Relaxed structures from a DFT study of interstitial Mo inside the layer in free-standing monolayer 2H-MoSe2

They can include metastable forms and reference structures, such as a clean host or a free molecule. Learned potentials proposed many of the starting structures, and made any amorphous part.

A slab (Mo37Se72, charge +2), relaxed in r2SCAN+rVV10:
109
Lattice="19.822 0 0 -9.911 17.1663 0 0 0 19" pbc="T T F"
Se -1.65 5.001 7.711
Se -8.056 16.097 7.712
Se 4.756 16.097 7.713
Se 3.339 1.906 7.846
Se 6.625 1.915 7.836
Se 9.897 1.915 7.837
Se 13.183 1.905 7.847
Se 1.669 4.799 7.847
Se 4.97 4.776 7.843
Se 8.261 4.776 7.837
Se 11.552 4.776 7.844
Se 14.853 4.799 7.846
Se 3.319 7.64 7.837
Se 6.615 7.627 7.837
Se 9.907 7.627 7.837
Se 13.203 7.64 7.836
Se -3.324 7.694 7.839
Se 0.024 7.695 7.839
Se -4.948 10.495 7.831
Se -1.65 10.508 7.835
Se 1.648 10.495 7.832
Se 4.955 10.474 7.837
Se 8.261 10.477 7.844
Se 11.566 10.474 7.836
Se -6.561 13.301 7.839
Se -3.288 13.344 7.835
Se -0.012 13.344 7.835
Se 3.261 13.301 7.84
Se 6.59 13.324 7.848
Se 9.931 13.324 7.847
Se -4.887 16.2 7.839
Se -1.65 16.207 7.832
Se 1.587 16.2 7.839
Se 0.039 1.929 7.855
Se 16.482 1.929 7.856
Se 8.261 16.17 7.856
Mo 6.641 0.005 9.5
Mo 9.881 0.005 9.501
Mo 18.172 0.955 9.5
Mo 1.716 2.897 9.499
Mo 4.979 2.861 9.5
Mo 8.261 2.873 9.5
Mo 11.543 2.861 9.5
Mo 14.806 2.898 9.5
Mo -1.65 3.369 9.499
Mo 3.316 5.742 9.5
Mo 6.617 5.727 9.5
Mo 9.905 5.727 9.5
Mo 13.206 5.742 9.5
Mo -3.302 5.795 9.5
Mo 0.002 5.795 9.5
Mo -1.65 8.618 9.5
Mo 1.673 8.609 9.5
Mo 4.967 8.578 9.501
Mo 8.261 8.575 9.5
Mo 11.555 8.578 9.5
Mo 14.848 8.61 9.5
Mo -3.299 11.446 9.5
Mo -0.001 11.446 9.501
Mo 3.293 11.415 9.501
Mo 6.598 11.426 9.501
Mo 9.924 11.427 9.5
Mo 13.229 11.415 9.5
Mo 8.261 14.234 9.501
Mo -8.195 14.27 9.5
Mo -4.924 14.289 9.5
Mo -1.65 14.303 9.501
Mo 1.624 14.289 9.501
Mo 4.895 14.27 9.501
Mo -9.47 16.914 9.5
Mo 6.17 16.914 9.501
Mo -6.543 17.131 9.5
Mo 3.243 17.131 9.501
Se 0.039 1.93 11.144
Se 16.483 1.93 11.144
Se 8.261 16.17 11.144
Se 3.339 1.906 11.153
Se 6.625 1.915 11.164
Se 9.897 1.915 11.164
Se 13.183 1.906 11.154
Se 1.668 4.799 11.153
Se 4.97 4.776 11.157
Se 8.261 4.776 11.164
Se 11.552 4.776 11.157
Se 14.854 4.8 11.153
Se 3.319 7.64 11.164
Se 6.615 7.627 11.164
Se 9.907 7.627 11.164
Se 13.203 7.64 11.164
Se -3.324 7.694 11.161
Se 0.024 7.694 11.162
Se -4.948 10.494 11.169
Se -1.65 10.507 11.166
Se 1.648 10.494 11.17
Se 4.955 10.474 11.165
Se 8.261 10.477 11.157
Se 11.567 10.474 11.164
Se -6.561 13.301 11.162
Se -3.288 13.344 11.166
Se -0.013 13.344 11.167
Se 3.261 13.301 11.163
Se 6.59 13.324 11.154
Se 9.932 13.324 11.154
Se -4.887 16.2 11.162
Se -1.65 16.207 11.169
Se 1.587 16.2 11.162
Se -1.65 5.001 11.288
Se -8.056 16.097 11.288
Se 4.756 16.097 11.289

A slab (Mo37Se72, charge +2, net moment 2 μB), relaxed in r2SCAN+rVV10:
109
Lattice="19.822 0 0 -9.911 17.1663 0 0 0 19" pbc="T T F"
Se -3.316 7.846 7.743
Se -8.077 16.093 7.74
Se 0.146 1.818 7.824
Se 13.011 1.802 7.758
Se 16.307 1.784 7.801
Se 3.373 1.874 7.826
Se 6.609 1.909 7.833
Se 9.842 1.902 7.84
Se 4.961 4.775 7.84
Se 8.256 4.779 7.838
Se 11.567 4.767 7.849
Se -1.655 4.939 7.825
Se 3.312 7.63 7.84
Se 6.611 7.631 7.838
Se 9.909 7.627 7.844
Se 13.217 7.619 7.848
Se 0.006 7.705 7.828
Se -4.971 10.53 7.836
Se 1.653 10.49 7.833
Se 4.963 10.48 7.836
Se 8.257 10.488 7.842
Se 11.551 10.482 7.838
Se -1.64 10.554 7.832
Se -6.58 13.316 7.835
Se -0.021 13.343 7.828
Se 3.264 13.293 7.839
Se -3.299 13.353 7.83
Se 6.608 13.354 7.846
Se 9.905 13.356 7.845
Se 4.762 16.087 7.756
Se -4.894 16.19 7.831
Se -1.669 16.198 7.828
Se 1.552 16.154 7.832
Se 14.96 4.716 7.921
Se 1.641 4.762 7.858
Se 8.26 16.318 7.919
Mo 18.2 1.303 9.5
Mo 14.519 2.622 9.502
Mo 1.766 2.824 9.499
Mo 11.497 2.836 9.502
Mo 4.975 2.859 9.499
Mo 8.229 2.872 9.501
Mo 16.838 3.663 9.502
Mo 3.309 5.725 9.499
Mo 6.611 5.728 9.5
Mo 9.911 5.718 9.502
Mo 13.221 5.717 9.503
Mo 0.026 5.839 9.5
Mo -3.243 6.152 9.502
Mo -4.962 8.638 9.502
Mo 1.66 8.6 9.5
Mo 4.963 8.582 9.499
Mo 8.259 8.582 9.5
Mo 11.564 8.579 9.501
Mo -1.658 8.67 9.501
Mo 3.299 11.411 9.5
Mo 6.604 11.444 9.499
Mo 9.909 11.445 9.5
Mo 13.205 11.438 9.5
Mo -3.305 11.469 9.5
Mo 0.008 11.463 9.5
Mo -8.214 14.271 9.499
Mo -4.934 14.291 9.499
Mo -1.661 14.3 9.5
Mo 1.611 14.267 9.501
Mo 4.901 14.259 9.5
Mo 8.258 14.31 9.499
Mo -9.507 17.002 9.499
Mo 6.228 16.982 9.501
Mo -6.535 17.117 9.499
Mo -0.053 17.149 9.501
Mo 3.18 17.094 9.502
Mo -3.283 17.164 9.5
Se 14.961 4.715 11.084
Se 1.642 4.762 11.141
Se 8.261 16.317 11.081
Se 0.147 1.818 11.175
Se 13.01 1.802 11.247
Se 16.308 1.784 11.202
Se 3.373 1.874 11.171
Se 6.608 1.909 11.167
Se 9.841 1.902 11.163
Se 4.96 4.775 11.158
Se 8.254 4.779 11.164
Se 11.567 4.767 11.156
Se -1.654 4.939 11.177
Se 3.313 7.629 11.159
Se 6.611 7.631 11.162
Se 9.908 7.628 11.158
Se 13.217 7.621 11.156
Se 0.007 7.705 11.173
Se -4.972 10.532 11.166
Se 1.654 10.49 11.167
Se 4.963 10.48 11.163
Se 8.257 10.488 11.157
Se 11.551 10.483 11.162
Se -1.64 10.554 11.169
Se -6.58 13.317 11.164
Se -0.022 13.343 11.173
Se 3.265 13.293 11.162
Se -3.3 13.354 11.17
Se 6.608 13.354 11.153
Se 9.905 13.357 11.153
Se 4.763 16.086 11.246
Se -4.894 16.19 11.167
Se -1.67 16.198 11.172
Se 1.551 16.154 11.171
Se -3.315 7.846 11.26
Se -8.077 16.093 11.258

A slab (Mo37Se72), relaxed in r2SCAN+rVV10:
109
Lattice="19.822 0 0 -9.911 17.1663 0 0 0 19" pbc="T T F"
Se -0.003 2.269 7.631
Se -7.944 16.027 7.628
Se 7.942 16.029 7.63
Se 6.616 1.911 7.841
Se 9.908 1.909 7.843
Se 13.2 1.911 7.84
Se 4.964 4.773 7.841
Se 8.26 4.769 7.841
Se 11.556 4.769 7.841
Se 14.853 4.774 7.841
Se -3.311 7.648 7.837
Se 3.306 7.648 7.837
Se 6.608 7.626 7.843
Se 9.908 7.623 7.842
Se 13.209 7.626 7.843
Se -0.002 7.658 7.834
Se -4.942 10.473 7.837
Se -1.649 10.491 7.838
Se 1.644 10.491 7.838
Se 4.937 10.473 7.837
Se 8.256 10.475 7.841
Se 11.561 10.475 7.841
Se -3.279 13.333 7.834
Se -0.002 13.343 7.838
Se 3.274 13.334 7.834
Se -1.633 16.204 7.836
Se 1.629 16.204 7.836
Se 3.306 1.908 7.877
Se 16.51 1.909 7.875
Se -1.684 4.84 7.85
Se 1.678 4.839 7.85
Se -6.56 13.287 7.85
Se 6.556 13.288 7.85
Se 9.909 13.344 7.877
Se -4.879 16.198 7.85
Se 4.875 16.199 7.85
Mo -9.911 17.163 8.419
Mo 6.651 0 9.5
Mo 13.167 0 9.5
Mo -1.655 2.933 9.5
Mo 1.648 2.932 9.501
Mo 4.968 2.867 9.5
Mo 8.261 2.864 9.5
Mo 11.555 2.864 9.5
Mo 14.848 2.868 9.5
Mo 6.612 5.722 9.5
Mo 9.908 5.72 9.5
Mo 13.205 5.722 9.5
Mo -0.002 5.774 9.501
Mo 3.325 5.758 9.501
Mo 16.491 5.758 9.5
Mo -1.654 8.594 9.5
Mo 1.649 8.594 9.5
Mo 4.952 8.581 9.5
Mo 8.258 8.574 9.5
Mo 11.558 8.574 9.5
Mo 14.865 8.581 9.5
Mo -3.294 11.435 9.5
Mo -0.002 11.442 9.5
Mo 3.289 11.436 9.5
Mo 6.584 11.402 9.5
Mo 9.909 11.424 9.501
Mo 13.233 11.401 9.501
Mo -8.197 14.267 9.501
Mo -4.91 14.275 9.5
Mo -1.642 14.296 9.5
Mo 1.638 14.296 9.5
Mo 4.906 14.276 9.5
Mo 8.192 14.267 9.501
Mo -6.546 17.126 9.5
Mo 6.542 17.128 9.5
Mo -0.002 17.163 9.5
Mo -9.91 17.162 10.579
Se 3.306 1.908 11.124
Se 16.51 1.909 11.124
Se 9.909 13.344 11.125
Se 4.875 16.199 11.15
Se 6.616 1.911 11.16
Se 9.908 1.909 11.158
Se 13.2 1.911 11.16
Se -1.684 4.84 11.151
Se 1.678 4.84 11.151
Se 4.964 4.773 11.16
Se 8.261 4.769 11.159
Se 11.556 4.769 11.159
Se 14.852 4.773 11.16
Se -3.311 7.648 11.164
Se 3.306 7.648 11.164
Se 6.608 7.625 11.158
Se 9.908 7.623 11.159
Se 13.209 7.626 11.158
Se -0.002 7.658 11.166
Se -4.942 10.473 11.164
Se -1.649 10.491 11.162
Se 1.645 10.491 11.162
Se 4.937 10.473 11.164
Se 8.256 10.475 11.16
Se 11.561 10.475 11.16
Se -6.56 13.287 11.151
Se -3.279 13.333 11.167
Se -0.002 13.343 11.162
Se 3.274 13.334 11.166
Se 6.555 13.288 11.151
Se -4.878 16.198 11.151
Se -1.633 16.204 11.164
Se 1.629 16.204 11.164
Se -0.004 2.268 11.37
Se -7.944 16.027 11.372
Se 7.941 16.03 11.37

A slab (Mo37Se72), relaxed in r2SCAN+rVV10:
109
Lattice="19.822 0 0 -9.911 17.1663 0 0 0 19" pbc="T T F"
Se -8.079 16.116 7.75
Se 12.992 1.795 7.758
Se 16.259 1.756 7.802
Se 0.11 1.875 7.848
Se 3.348 1.888 7.844
Se 6.601 1.904 7.831
Se 9.831 1.896 7.838
Se 1.687 4.788 7.834
Se 4.972 4.771 7.846
Se 8.259 4.776 7.841
Se 11.57 4.763 7.849
Se -1.624 4.879 7.848
Se 3.315 7.641 7.846
Se 6.616 7.634 7.84
Se 9.916 7.629 7.846
Se 13.228 7.616 7.849
Se 0.006 7.677 7.844
Se -3.296 7.832 7.75
Se -4.963 10.526 7.84
Se 1.647 10.486 7.831
Se 4.963 10.485 7.84
Se 8.262 10.494 7.846
Se 11.559 10.488 7.841
Se -1.638 10.553 7.83
Se -6.58 13.327 7.839
Se -0.026 13.34 7.829
Se 3.254 13.287 7.838
Se -3.3 13.353 7.829
Se 6.606 13.36 7.849
Se 9.907 13.368 7.849
Se 1.541 16.148 7.83
Se 4.747 16.074 7.758
Se -4.894 16.193 7.83
Se -1.674 16.195 7.829
Se 14.969 4.718 7.92
Se 8.267 16.324 7.92
Mo 18.15 1.319 9.501
Mo 14.497 2.627 9.5
Mo 11.479 2.83 9.5
Mo 1.744 2.907 9.5
Mo 4.981 2.85 9.5
Mo 8.223 2.864 9.5
Mo 16.826 3.613 9.5
Mo 3.326 5.734 9.5
Mo 6.62 5.731 9.5
Mo 9.916 5.717 9.5
Mo 13.228 5.711 9.5
Mo 0.087 5.779 9.5
Mo -3.209 6.123 9.5
Mo -4.95 8.632 9.5
Mo 1.656 8.609 9.5
Mo 4.97 8.588 9.5
Mo 8.264 8.585 9.5
Mo 11.571 8.582 9.5
Mo -1.661 8.682 9.5
Mo 3.289 11.41 9.5
Mo 6.606 11.45 9.5
Mo 13.213 11.443 9.5
Mo -3.297 11.471 9.5
Mo 0.006 11.461 9.5
Mo 9.915 11.451 9.5
Mo 4.887 14.247 9.5
Mo -8.213 14.284 9.5
Mo -4.928 14.296 9.5
Mo -1.664 14.298 9.5
Mo 1.603 14.264 9.5
Mo 8.257 14.32 9.5
Mo -9.515 17.046 9.5
Mo 6.221 16.961 9.5
Mo -6.526 17.107 9.5
Mo -0.06 17.144 9.5
Mo 3.161 17.083 9.5
Mo -3.285 17.162 9.5
Se 14.969 4.718 11.08
Se 8.267 16.324 11.08
Se 12.992 1.795 11.242
Se 16.259 1.756 11.199
Se 0.11 1.875 11.153
Se 3.348 1.888 11.156
Se 6.601 1.904 11.169
Se 9.831 1.896 11.162
Se 1.687 4.788 11.166
Se 4.972 4.771 11.154
Se 8.259 4.776 11.16
Se 11.57 4.763 11.151
Se -1.624 4.879 11.152
Se 3.315 7.641 11.154
Se 6.616 7.634 11.16
Se 9.916 7.629 11.154
Se 13.228 7.616 11.151
Se 0.006 7.677 11.156
Se -4.963 10.526 11.161
Se 1.647 10.486 11.169
Se 4.963 10.485 11.16
Se 8.262 10.494 11.154
Se 11.559 10.488 11.159
Se -1.638 10.553 11.17
Se -6.58 13.327 11.16
Se -0.026 13.34 11.171
Se 3.254 13.287 11.162
Se -3.3 13.353 11.171
Se 6.606 13.359 11.151
Se 9.907 13.368 11.151
Se 1.541 16.148 11.17
Se 4.747 16.074 11.243
Se -4.894 16.193 11.17
Se -1.674 16.195 11.171
Se -3.296 7.832 11.25
Se -8.079 16.116 11.25

A slab (Mo37Se72, net moment 2 μB), relaxed in r2SCAN+rVV10:
109
Lattice="19.822 0 0 -9.911 17.1663 0 0 0 19" pbc="T T F"
Se -1.651 5.028 7.721
Se -8.029 16.08 7.717
Se 4.731 16.082 7.723
Se 3.332 1.898 7.848
Se 6.623 1.91 7.839
Se 9.899 1.909 7.84
Se 1.658 4.795 7.849
Se 4.962 4.771 7.847
Se 8.261 4.772 7.841
Se 11.56 4.77 7.848
Se 3.314 7.639 7.839
Se 6.613 7.626 7.84
Se 9.908 7.626 7.841
Se 13.207 7.639 7.84
Se -3.325 7.707 7.836
Se 0.023 7.706 7.835
Se -4.945 10.495 7.83
Se -1.65 10.51 7.834
Se 1.644 10.495 7.83
Se 4.952 10.476 7.839
Se 8.26 10.483 7.847
Se 11.568 10.476 7.839
Se -6.549 13.291 7.834
Se -3.284 13.34 7.833
Se -0.016 13.34 7.834
Se 3.248 13.293 7.836
Se 9.933 13.332 7.849
Se -4.874 16.192 7.834
Se -1.65 16.201 7.83
Se 1.574 16.192 7.836
Se 0.024 1.916 7.864
Se 13.19 1.896 7.852
Se 16.498 1.919 7.867
Se 14.863 4.795 7.851
Se 6.586 13.332 7.85
Se 8.261 16.186 7.864
Mo 18.172 0.952 9.501
Mo 1.707 2.89 9.499
Mo 4.976 2.854 9.499
Mo 8.261 2.867 9.5
Mo 11.545 2.854 9.502
Mo 14.814 2.892 9.502
Mo -1.652 3.401 9.502
Mo 3.309 5.74 9.499
Mo 6.614 5.724 9.5
Mo 9.908 5.724 9.501
Mo 13.212 5.741 9.501
Mo -3.309 5.827 9.501
Mo 0.008 5.825 9.5
Mo -4.971 8.617 9.5
Mo -1.65 8.626 9.5
Mo 1.67 8.616 9.5
Mo 4.963 8.578 9.5
Mo 8.261 8.577 9.5
Mo 11.558 8.579 9.5
Mo -6.585 11.412 9.499
Mo -3.297 11.446 9.5
Mo -0.004 11.446 9.5
Mo 3.283 11.411 9.5
Mo 6.594 11.43 9.5
Mo 9.927 11.43 9.5
Mo -8.17 14.246 9.498
Mo 4.87 14.246 9.501
Mo 8.26 14.243 9.5
Mo -4.916 14.282 9.499
Mo -1.65 14.299 9.5
Mo 1.615 14.282 9.501
Mo -9.439 16.894 9.497
Mo 6.138 16.896 9.504
Mo -6.511 17.119 9.498
Mo 3.21 17.118 9.502
Mo -3.264 17.163 9.499
Mo -0.037 17.162 9.501
Se 0.024 1.918 11.136
Se 3.332 1.897 11.149
Se 16.499 1.92 11.137
Se 1.658 4.795 11.15
Se 9.934 13.333 11.149
Se 8.26 16.186 11.137
Se 6.622 1.909 11.16
Se 9.898 1.909 11.162
Se 13.189 1.897 11.153
Se 4.962 4.77 11.152
Se 8.26 4.772 11.16
Se 11.559 4.771 11.154
Se 14.863 4.796 11.152
Se 3.314 7.638 11.161
Se 6.613 7.626 11.159
Se 9.908 7.626 11.16
Se 13.206 7.64 11.162
Se -3.325 7.708 11.166
Se 0.024 7.707 11.165
Se -4.945 10.496 11.17
Se -1.651 10.51 11.166
Se 1.643 10.495 11.17
Se 4.952 10.476 11.161
Se 8.261 10.484 11.153
Se 11.568 10.477 11.16
Se -6.549 13.293 11.164
Se -3.285 13.34 11.165
Se -0.017 13.34 11.166
Se 3.248 13.291 11.165
Se 6.587 13.332 11.151
Se -4.875 16.192 11.164
Se -1.651 16.201 11.17
Se 1.573 16.191 11.166
Se -1.651 5.03 11.281
Se -8.031 16.081 11.278
Se 4.729 16.08 11.283

A slab (Mo37Se72, charge +1, net moment 1 μB), relaxed in r2SCAN+rVV10:
109
Lattice="19.822 0 0 -9.911 17.1663 0 0 0 19" pbc="T T F"
Se -1.66 5.013 7.727
Se -8.033 16.084 7.7
Se 4.739 16.097 7.727
Se 3.337 1.901 7.847
Se 6.625 1.912 7.839
Se 9.901 1.913 7.839
Se 13.191 1.904 7.849
Se 4.967 4.774 7.846
Se 8.262 4.774 7.839
Se 11.556 4.773 7.846
Se 14.858 4.791 7.849
Se 3.317 7.641 7.838
Se 6.615 7.626 7.84
Se 9.908 7.626 7.839
Se 13.205 7.637 7.839
Se -3.324 7.698 7.838
Se 0.023 7.7 7.837
Se -4.945 10.492 7.831
Se -1.65 10.508 7.834
Se 1.646 10.494 7.832
Se 4.953 10.474 7.838
Se 8.261 10.48 7.846
Se 11.568 10.474 7.839
Se -6.553 13.293 7.838
Se -3.285 13.341 7.835
Se -0.014 13.341 7.834
Se 3.253 13.297 7.837
Se 9.932 13.329 7.847
Se -4.875 16.196 7.837
Se -1.647 16.203 7.831
Se 1.582 16.196 7.838
Se 16.506 1.913 7.868
Se 0.003 1.997 7.86
Se 1.665 4.804 7.851
Se 6.582 13.324 7.851
Se 8.18 16.167 7.86
Mo 6.649 0 9.5
Mo 9.88 0.001 9.501
Mo 18.231 0.919 9.502
Mo 1.718 2.896 9.501
Mo 4.977 2.858 9.501
Mo 8.263 2.87 9.501
Mo 11.547 2.858 9.501
Mo 14.819 2.889 9.502
Mo -1.634 3.359 9.502
Mo 3.315 5.746 9.501
Mo 6.616 5.725 9.501
Mo 9.907 5.725 9.501
Mo 13.21 5.738 9.501
Mo -3.309 5.806 9.501
Mo -0.002 5.812 9.502
Mo -4.971 8.61 9.501
Mo -1.649 8.621 9.501
Mo 1.671 8.611 9.501
Mo 4.964 8.579 9.501
Mo 8.262 8.576 9.501
Mo 11.557 8.577 9.501
Mo -6.586 11.409 9.5
Mo -3.298 11.444 9.5
Mo -0.002 11.445 9.501
Mo 3.289 11.413 9.501
Mo 6.593 11.424 9.501
Mo 9.925 11.43 9.501
Mo 8.262 14.232 9.501
Mo -8.183 14.251 9.5
Mo -4.919 14.286 9.5
Mo -1.649 14.3 9.5
Mo 1.62 14.284 9.501
Mo 4.875 14.262 9.501
Mo -9.406 16.883 9.5
Mo 6.184 16.902 9.502
Mo -6.518 17.128 9.5
Mo 3.228 17.129 9.501
Se 16.506 1.913 11.136
Se 0.003 1.997 11.144
Se 8.179 16.166 11.143
Se 3.337 1.901 11.154
Se 6.625 1.912 11.162
Se 9.9 1.912 11.163
Se 13.19 1.904 11.154
Se 1.665 4.804 11.151
Se 4.967 4.774 11.156
Se 8.262 4.774 11.162
Se 11.556 4.773 11.156
Se 14.858 4.792 11.154
Se 3.317 7.641 11.164
Se 6.615 7.626 11.162
Se 9.908 7.626 11.163
Se 13.205 7.638 11.163
Se -3.324 7.699 11.164
Se 0.023 7.7 11.165
Se -4.945 10.492 11.17
Se -1.65 10.508 11.167
Se 1.646 10.494 11.17
Se 4.953 10.474 11.164
Se 8.261 10.48 11.155
Se 11.568 10.475 11.162
Se -6.553 13.293 11.162
Se -3.285 13.341 11.166
Se -0.014 13.341 11.167
Se 3.253 13.297 11.165
Se 6.583 13.324 11.15
Se 9.933 13.329 11.155
Se -4.875 16.196 11.163
Se -1.647 16.203 11.17
Se 1.581 16.196 11.164
Se -1.66 5.013 11.277
Se -8.034 16.084 11.3
Se 4.738 16.097 11.276

A slab (Mo37Se72, charge +1, net moment 1 μB), relaxed in r2SCAN+rVV10:
109
Lattice="19.822 0 0 -9.911 17.1663 0 0 0 19" pbc="T T F"
Se -3.31 7.854 7.746
Se -8.067 16.094 7.747
Se 0.146 1.816 7.828
Se 13.006 1.801 7.757
Se 16.299 1.779 7.796
Se 3.36 1.871 7.845
Se 6.604 1.907 7.833
Se 9.839 1.901 7.839
Se 1.642 4.762 7.844
Se 4.956 4.771 7.844
Se 8.253 4.778 7.839
Se 11.57 4.768 7.848
Se -1.657 4.94 7.827
Se 3.307 7.628 7.844
Se 6.609 7.63 7.839
Se 9.91 7.628 7.844
Se 13.221 7.622 7.847
Se -0.003 7.696 7.844
Se -4.966 10.534 7.837
Se 1.65 10.487 7.833
Se 4.961 10.479 7.84
Se 8.258 10.489 7.845
Se 11.555 10.485 7.84
Se -1.639 10.565 7.827
Se -6.575 13.32 7.838
Se -0.02 13.345 7.829
Se 3.263 13.291 7.84
Se -3.295 13.356 7.828
Se 6.61 13.356 7.849
Se 9.908 13.36 7.848
Se 4.759 16.083 7.757
Se -4.884 16.187 7.828
Se -1.667 16.199 7.829
Se 1.55 16.153 7.829
Se 14.968 4.719 7.92
Se 8.267 16.322 7.921
Mo 18.177 1.309 9.5
Mo 14.517 2.623 9.499
Mo 11.492 2.836 9.5
Mo 1.738 2.852 9.5
Mo 4.977 2.855 9.5
Mo 8.226 2.869 9.5
Mo 16.832 3.641 9.499
Mo 3.3 5.719 9.5
Mo 6.608 5.728 9.5
Mo 9.912 5.718 9.5
Mo 13.226 5.718 9.499
Mo 0.035 5.8 9.5
Mo -3.228 6.148 9.499
Mo -4.96 8.642 9.5
Mo 1.658 8.604 9.5
Mo 4.962 8.58 9.5
Mo 8.258 8.582 9.5
Mo 11.565 8.581 9.5
Mo -1.669 8.696 9.5
Mo 3.294 11.41 9.5
Mo 6.604 11.445 9.5
Mo 9.911 11.446 9.5
Mo 13.21 11.441 9.5
Mo -3.298 11.476 9.5
Mo 0.008 11.465 9.5
Mo -8.21 14.271 9.5
Mo -4.925 14.293 9.501
Mo -1.658 14.301 9.5
Mo 1.611 14.269 9.5
Mo 4.898 14.255 9.5
Mo 8.261 14.315 9.5
Mo -9.504 17.017 9.5
Mo 6.226 16.98 9.5
Mo -6.518 17.094 9.5
Mo -0.052 17.149 9.5
Mo 3.174 17.09 9.5
Mo -3.281 17.163 9.5
Se 14.968 4.718 11.078
Se 8.267 16.323 11.079
Se 0.146 1.817 11.172
Se 13.007 1.802 11.242
Se 16.299 1.78 11.203
Se 3.36 1.871 11.156
Se 6.604 1.907 11.168
Se 9.839 1.902 11.161
Se 1.641 4.762 11.156
Se 4.956 4.771 11.156
Se 8.254 4.778 11.161
Se 11.57 4.768 11.151
Se -1.657 4.94 11.171
Se 3.306 7.628 11.156
Se 6.609 7.63 11.161
Se 9.91 7.628 11.156
Se 13.221 7.621 11.152
Se -0.003 7.696 11.155
Se -4.966 10.533 11.163
Se 1.65 10.487 11.168
Se 4.961 10.479 11.161
Se 8.258 10.489 11.156
Se 11.555 10.485 11.161
Se -1.639 10.564 11.173
Se -6.575 13.32 11.163
Se -0.019 13.345 11.172
Se 3.263 13.291 11.161
Se -3.295 13.356 11.173
Se 6.61 13.357 11.152
Se 9.908 13.36 11.153
Se 4.759 16.084 11.243
Se -4.884 16.187 11.173
Se -1.667 16.199 11.172
Se 1.55 16.154 11.171
Se -3.31 7.853 11.253
Se -8.068 16.095 11.254

A slab (Mo37Se72, charge +1, net moment 1 μB), relaxed in r2SCAN+rVV10:
109
Lattice="19.822 0 0 -9.911 17.1663 0 0 0 19" pbc="T T F"
Se 0 2.287 7.662
Se -7.931 16.022 7.661
Se 7.94 16.027 7.663
Se 6.625 1.918 7.838
Se 9.913 1.914 7.84
Se 13.2 1.918 7.838
Se 4.974 4.778 7.839
Se 8.267 4.772 7.839
Se 11.559 4.773 7.839
Se 14.852 4.779 7.839
Se -1.687 4.858 7.848
Se 1.691 4.856 7.848
Se 6.615 7.627 7.84
Se 9.913 7.623 7.839
Se 13.212 7.627 7.84
Se -3.31 7.654 7.834
Se 0.003 7.664 7.833
Se 3.314 7.654 7.834
Se -4.936 10.472 7.834
Se -1.644 10.494 7.836
Se 1.65 10.494 7.836
Se 4.942 10.473 7.834
Se 8.262 10.471 7.838
Se 11.565 10.471 7.838
Se -6.547 13.276 7.848
Se -3.272 13.336 7.833
Se 0.003 13.347 7.836
Se 3.278 13.336 7.833
Se 6.554 13.278 7.848
Se -4.86 16.201 7.848
Se -1.625 16.209 7.834
Se 1.63 16.209 7.834
Se 4.866 16.203 7.848
Se 3.318 1.915 7.873
Se 16.506 1.917 7.872
Se 9.913 13.335 7.872
Mo 0.007 0.004 8.429
Mo 6.661 0.006 9.5
Mo 9.914 0.003 9.499
Mo 13.166 0.007 9.5
Mo -1.656 2.949 9.5
Mo 1.657 2.948 9.5
Mo 4.977 2.873 9.5
Mo 8.268 2.869 9.5
Mo 11.558 2.869 9.5
Mo 14.848 2.874 9.5
Mo 6.619 5.725 9.5
Mo 9.913 5.722 9.5
Mo 13.207 5.725 9.5
Mo 0.002 5.78 9.5
Mo 3.337 5.765 9.5
Mo 16.489 5.766 9.5
Mo -4.955 8.582 9.5
Mo -1.651 8.598 9.499
Mo 1.656 8.598 9.5
Mo 4.96 8.583 9.5
Mo 8.264 8.574 9.5
Mo 11.562 8.574 9.5
Mo -3.29 11.437 9.499
Mo 0.003 11.445 9.499
Mo 3.296 11.437 9.499
Mo 6.59 11.398 9.5
Mo 9.914 11.421 9.5
Mo 13.238 11.396 9.5
Mo -8.184 14.257 9.5
Mo -4.904 14.277 9.5
Mo -1.637 14.3 9.499
Mo 1.642 14.301 9.499
Mo 4.91 14.278 9.5
Mo 8.191 14.26 9.5
Mo -6.53 17.126 9.5
Mo 6.535 17.13 9.5
Mo 0.007 0.003 10.571
Se 3.319 1.915 11.127
Se 16.506 1.917 11.128
Se 9.914 13.335 11.128
Se 6.626 1.917 11.161
Se 9.913 1.914 11.159
Se 13.2 1.918 11.162
Se 4.974 4.778 11.161
Se 8.267 4.772 11.161
Se 11.559 4.773 11.161
Se 14.852 4.779 11.161
Se -1.687 4.858 11.153
Se 1.691 4.856 11.152
Se 6.615 7.627 11.16
Se 9.913 7.623 11.161
Se 13.212 7.627 11.16
Se -3.31 7.655 11.165
Se 0.002 7.664 11.166
Se 3.314 7.655 11.165
Se -4.936 10.472 11.165
Se -1.644 10.495 11.162
Se 1.649 10.495 11.162
Se 4.941 10.473 11.165
Se 8.262 10.471 11.161
Se 11.565 10.471 11.161
Se -6.547 13.276 11.152
Se -3.272 13.335 11.166
Se 0.003 13.347 11.162
Se 3.278 13.336 11.166
Se 6.554 13.278 11.152
Se -4.86 16.201 11.152
Se -1.624 16.208 11.165
Se 1.63 16.208 11.165
Se 4.866 16.202 11.152
Se 0 2.287 11.338
Se -7.93 16.022 11.339
Se 7.94 16.027 11.337
